Relaxed crystal structures

Mn2Pd6Cu (Immm), relaxed in r2SCAN:
{"group": "Immm", "cell": {"a": 8.363, "b": 8.391, "c": 3.73}, "sites": [["Cu", "2a", 0, 0, 0], ["Mn", "4e", 0.3285, 0, 0], ["Pd", "4g", 0, 0.3376, 0], ["Pd", "8n", 0.3353, 0.3378, 0]]}

MnPd8Te2 (C2/m), relaxed in r2SCAN:
{"group": "C2/m", "cell": {"a": 15.322, "b": 4.067, "c": 6.295, "beta": 109.48}, "sites": [["Mn", "2a", 0, 0, 0], ["Pd", "4i", 0.084, 0, 0.4544], ["Pd", "4i", 0.1747, 0, 0.9396], ["Pd", "4i", 0.3645, 0, 0.7991], ["Pd", "4i", 0.4639, 0, 0.2539], ["Te", "4i", 0.3084, 0, 0.338]]}

MnPd8Te2 (C2/m), relaxed in r2SCAN:
{"group": "C2/m", "cell": {"a": 9.043, "b": 4.071, "c": 10.023, "beta": 101.8}, "sites": [["Mn", "2a", 0, 0, 0], ["Pd", "4i", 0.7206, 0, 0.0845], ["Pd", "4i", 0.4473, 0, 0.1753], ["Pd", "4i", 0.1553, 0, 0.2646], ["Pd", "4i", 0.6351, 0, 0.4606], ["Te", "4i", 0.8707, 0, 0.3385]]}
